Relaxed crystal structures

YAu2InSe5 (P63/mmc), relaxed in r2SCAN+rVV10:
{"group": "P6_3/mmc", "cell": {"a": 4.328, "c": 28.259}, "sites": [["Y", "2a", 0, 0, 0], ["Au", "4f", "1/3", "2/3", 0.6341], ["In", "2b", 0, 0, 0.25], ["Se", "2c", "1/3", "2/3", 0.25], ["Se", "4e", 0, 0, 0.1514], ["Se", "4f", "1/3", "2/3", 0.0506]]}

YAu2InSe5 (P-1), relaxed in r2SCAN+rVV10:
{"group": "P-1", "cell": {"a": 7.186, "b": 7.136, "c": 33.651, "alpha": 89.76, "beta": 88.26, "gamma": 120.26}, "sites": [["Y", "2i", 0.3395, 0.6791, 0], ["Y", "2i", -0.0296, 0.6595, 0.0979], ["Y", "2i", 0.299, 0.3167, 0.0978], ["Se", "2i", 0.3103, -0.0057, 0.0476], ["Se", "2i", 0.6403, 0.6354, 0.0485], ["Se", "2i", -0.0016, 0.3528, 0.0486], ["Se", "2i", -0.0703, -0.0168, 0.1394], ["Se", "2i", 0.3165, 0.6718, 0.1392], ["Se", "2i", 0.6269, 0.2977, 0.1401], ["In", "2i", -0.0544, -0.026, 0.2136], ["In", "2i", 0.2759, 0.6341, 0.2131], ["In", "2i", 0.6144, 0.3162, 0.2141], ["Se", "2i", 0.2708, -0.032, 0.2468], ["Se", "2i", 0.6027, 0.6396, 0.2502], ["Se", "2i", -0.0638, 0.3036, 0.249], ["Se", "2i", 0.0305, 0.0206, 0.3345], ["Se", "2i", 0.5369, 0.0207, 0.3343], ["Au", "2i", 0.3629, 0.1898, 0.3734], ["Au", "2i", 0.8628, 0.1902, 0.3747], ["Au", "2i", 0.3637, 0.6905, 0.3745], ["Au", "2i", 0.8621, 0.6905, 0.3747], ["Se", "2i", 0.6889, 0.3577, 0.4141], ["Se", "2i", 0.1932, 0.3579, 0.4141], ["Se", "2i", 0.6718, 0.8323, 0.4599], ["Se", "2i", 0.1716, 0.832, 0.4599], ["Au", "1b", 0, 0, 0.5], ["Au", "1f", 0.5, 0, 0.5], ["Au", "1g", 0, 0.5, 0.5], ["Au", "1h", 0.5, 0.5, 0.5]]}

YAu2InSe5 (P21/m), relaxed in r2SCAN+rVV10:
{"group": "P2_1/m", "cell": {"a": 15.849, "b": 4.102, "c": 8.309, "beta": 114.34}, "sites": [["Y", "2e", 0.1023, 0.25, -0.0367], ["In", "2e", 0.6554, 0.25, -0.0492], ["Se", "2e", 0.5785, 0.25, 0.2048], ["Se", "2e", 0.2397, 0.25, 0.8237], ["Se", "2e", 0.0207, 0.25, 0.2185], ["Se", "2e", 0.7833, 0.25, 0.816], ["Se", "2e", 0.4434, 0.25, 0.2586], ["Au", "2e", 0.7005, 0.25, 0.4981], ["Au", "2e", 0.1496, 0.25, 0.51]]}

YAu2InSe5 (P1), relaxed in r2SCAN+rVV10:
{"group": "P1", "cell": {"a": 4.224, "b": 7.248, "c": 15.808, "alpha": 94.98, "beta": 93.58, "gamma": 90.9}, "sites": [["Se", "1a", 0, 0.6667, 0], ["Se", "1a", 0.4792, 0.1686, 0.0027], ["In", "1a", -0.0048, 0.0128, 0.0679], ["In", "1a", 0.5123, 0.5144, 0.0663], ["Se", "1a", 0.0304, 0.0559, 0.2336], ["Se", "1a", 0.5529, 0.5528, 0.2319], ["Y", "1a", 0.0869, 0.7385, 0.3321], ["Y", "1a", 0.56, 0.2448, 0.3366], ["Se", "1a", 0.0817, 0.4278, 0.4255], ["Se", "1a", 0.6189, 0.9227, 0.4203], ["Au", "1a", -0.223, 0.3494, 0.5492], ["Au", "1a", 0.3815, 0.8388, 0.5476], ["Se", "1a", 0.3381, 0.3089, 0.6401], ["Se", "1a", 0.1254, 0.8096, 0.6759], ["Au", "1a", 0.4488, 0.0793, 0.7487], ["Au", "1a", 0.4531, 0.5774, 0.749], ["Se", "1a", 0.7625, 0.3445, 0.8229], ["Se", "1a", 0.5685, 0.849, 0.8518]]}

YAu2InSe5 (P-1), relaxed in r2SCAN+rVV10:
{"group": "P-1", "cell": {"a": 7.165, "b": 7.136, "c": 44.253, "alpha": 91.43, "beta": 87.81, "gamma": 120.15}, "sites": [["In", "2i", 0.3329, 0.6659, 0], ["Se", "2i", 0.3547, 0.0017, 0.0361], ["Se", "2i", 0.6527, 0.6425, 0.0348], ["Se", "2i", 0.0116, 0.3608, 0.0348], ["Y", "2i", -0.0051, 0.6843, 0.0717], ["Y", "2i", 0.3142, 0.3226, 0.0717], ["Se", "2i", -0.0338, 0.0054, 0.108], ["Se", "2i", 0.2978, 0.6451, 0.1085], ["Se", "2i", 0.6575, 0.3655, 0.1086], ["Y", "2i", 0.6298, 0.6787, 0.1463], ["Y", "2i", -0.0415, 0.3358, 0.1462], ["Se", "2i", 0.591, 0.0091, 0.1778], ["Se", "2i", -0.0215, 0.6977, 0.1777], ["Se", "2i", 0.2889, 0.3236, 0.1783], ["In", "2i", 0.6114, 0.0117, 0.2342], ["In", "2i", -0.0583, 0.6717, 0.2339], ["In", "2i", 0.2803, 0.3539, 0.2346], ["Se", "2i", -0.0616, 0.0111, 0.2596], ["Se", "2i", 0.2705, 0.6832, 0.2621], ["Se", "2i", 0.604, 0.347, 0.2612], ["Se", "2i", 0.2078, 0.077, 0.3262], ["Se", "2i", 0.7013, 0.0769, 0.3263], ["Au", "2i", 0.0356, 0.253, 0.3559], ["Au", "2i", 0.5355, 0.2534, 0.357], ["Au", "2i", 0.0362, 0.7538, 0.3568], ["Au", "2i", 0.5351, 0.7538, 0.3569], ["Se", "2i", 0.3635, 0.4277, 0.3869], ["Se", "2i", 0.8679, 0.428, 0.3869], ["Se", "2i", 0.3483, 0.9096, 0.4218], ["Se", "2i", 0.8483, 0.9098, 0.4217], ["Au", "2i", 0.1785, 0.0847, 0.4523], ["Au", "2i", 0.6787, 0.0846, 0.4523], ["Au", "2i", 0.1786, 0.5848, 0.4525], ["Au", "2i", 0.6786, 0.5845, 0.4522], ["Se", "2i", 0.0087, 0.2591, 0.4829], ["Se", "2i", 0.5088, 0.2596, 0.4828]]}

YAu2InSe5 (P-1), relaxed in r2SCAN+rVV10:
{"group": "P-1", "cell": {"a": 7.291, "b": 7.204, "c": 32.997, "alpha": 90.61, "beta": 87.69, "gamma": 120.39}, "sites": [["Se", "2i", 0.326, -0.0029, 0.045], ["Se", "2i", 0.6597, 0.6637, 0.0448], ["Se", "2i", -0.0069, 0.3308, 0.0449], ["In", "2i", -0.013, -0.0049, 0.0792], ["In", "2i", 0.3212, 0.6616, 0.0793], ["In", "2i", 0.6543, 0.3285, 0.0792], ["Se", "2i", -0.0297, -0.0087, 0.1553], ["Se", "2i", 0.3045, 0.6593, 0.1553], ["Se", "2i", 0.6354, 0.3219, 0.1553], ["Y", "2i", 0.6304, -0.0127, 0.2076], ["Y", "2i", -0.0428, 0.6517, 0.2067], ["Y", "2i", 0.2948, 0.3241, 0.2069], ["Se", "2i", 0.2854, -0.0164, 0.2462], ["Se", "2i", 0.6205, 0.6507, 0.2491], ["Se", "2i", -0.0439, 0.3212, 0.2483], ["Se", "2i", 0.0354, 0.016, 0.335], ["Se", "2i", 0.5411, 0.016, 0.335], ["Au", "2i", 0.3666, 0.1869, 0.3739], ["Au", "2i", 0.8664, 0.1871, 0.3752], ["Au", "2i", 0.3678, 0.6876, 0.3749], ["Au", "2i", 0.8662, 0.6882, 0.3751], ["Se", "2i", 0.6923, 0.3572, 0.4144], ["Se", "2i", 0.1963, 0.3572, 0.4143], ["Se", "2i", 0.6725, 0.8304, 0.46], ["Se", "2i", 0.1724, 0.8301, 0.4599], ["Au", "1b", 0, 0, 0.5], ["Au", "1f", 0.5, 0, 0.5], ["Au", "1g", 0, 0.5, 0.5], ["Au", "1h", 0.5, 0.5, 0.5]]}

YAu2InSe5 (P-1), relaxed in r2SCAN+rVV10:
{"group": "P-1", "cell": {"a": 7.25, "b": 7.06, "c": 33.685, "alpha": 89.71, "beta": 88.23, "gamma": 120.22}, "sites": [["Y", "2i", 0.3181, 0.6568, -0.0004], ["Y", "2i", 0.301, 0.3021, 0.0979], ["Y", "2i", 0.6493, -0.019, 0.0984], ["Se", "2i", -0.0121, 0.3123, 0.0476], ["Se", "2i", 0.3512, 0.0026, 0.0486], ["Se", "2i", 0.6237, 0.6427, 0.0487], ["Se", "2i", -0.0386, -0.0592, 0.1402], ["Se", "2i", 0.2801, 0.6399, 0.1395], ["Se", "2i", 0.6492, 0.3292, 0.14], ["In", "2i", -0.0536, -0.0301, 0.2142], ["In", "2i", 0.2907, 0.6321, 0.2133], ["In", "2i", 0.613, 0.2986, 0.2141], ["Se", "2i", 0.2699, -0.0414, 0.2476], ["Se", "2i", 0.608, 0.6297, 0.2506], ["Se", "2i", -0.0582, 0.3023, 0.2486], ["Se", "2i", 0.0433, 0.0309, 0.3342], ["Se", "2i", 0.5495, 0.0311, 0.334], ["Au", "2i", 0.3723, 0.197, 0.3733], ["Au", "2i", 0.8725, 0.1979, 0.3745], ["Au", "2i", 0.3734, 0.6979, 0.3743], ["Au", "2i", 0.8715, 0.6978, 0.3745], ["Se", "2i", 0.6953, 0.362, 0.4141], ["Se", "2i", 0.1996, 0.3624, 0.414], ["Se", "2i", 0.6749, 0.8352, 0.4598], ["Se", "2i", 0.1748, 0.8349, 0.4598], ["Au", "1b", 0, 0, 0.5], ["Au", "1f", 0.5, 0, 0.5], ["Au", "1g", 0, 0.5, 0.5], ["Au", "1h", 0.5, 0.5, 0.5]]}

YAu2InSe5 (P21/m), relaxed in r2SCAN+rVV10:
{"group": "P2_1/m", "cell": {"a": 8.382, "b": 3.821, "c": 28.946, "beta": 97.5}, "sites": [["Y", "2e", 0.0934, 0.25, 0.4343], ["Y", "2e", 0.5974, 0.25, 0.436], ["Au", "2e", 0.2587, 0.25, 0.0051], ["Au", "2e", 0.3588, 0.25, 0.7904], ["Au", "2e", 0.6826, 0.25, 0.101], ["Au", "2e", 0.788, 0.25, 0.8909], ["In", "2e", 0.0276, 0.25, 0.2148], ["In", "2e", 0.7009, 0.25, 0.6766], ["Se", "2e", 0.0129, 0.25, 0.8459], ["Se", "2e", 0.1405, 0.25, 0.5385], ["Se", "2e", 0.3097, 0.25, 0.2611], ["Se", "2e", 0.4119, 0.25, 0.6378], ["Se", "2e", 0.508, 0.25, 0.1619], ["Se", "2e", 0.6039, 0.25, 0.9487], ["Se", "2e", 0.645, 0.25, 0.5398], ["Se", "2e", 0.7705, 0.25, 0.2586], ["Se", "2e", 0.869, 0.25, 0.0429], ["Se", "2e", 0.9614, 0.25, 0.6413]]}
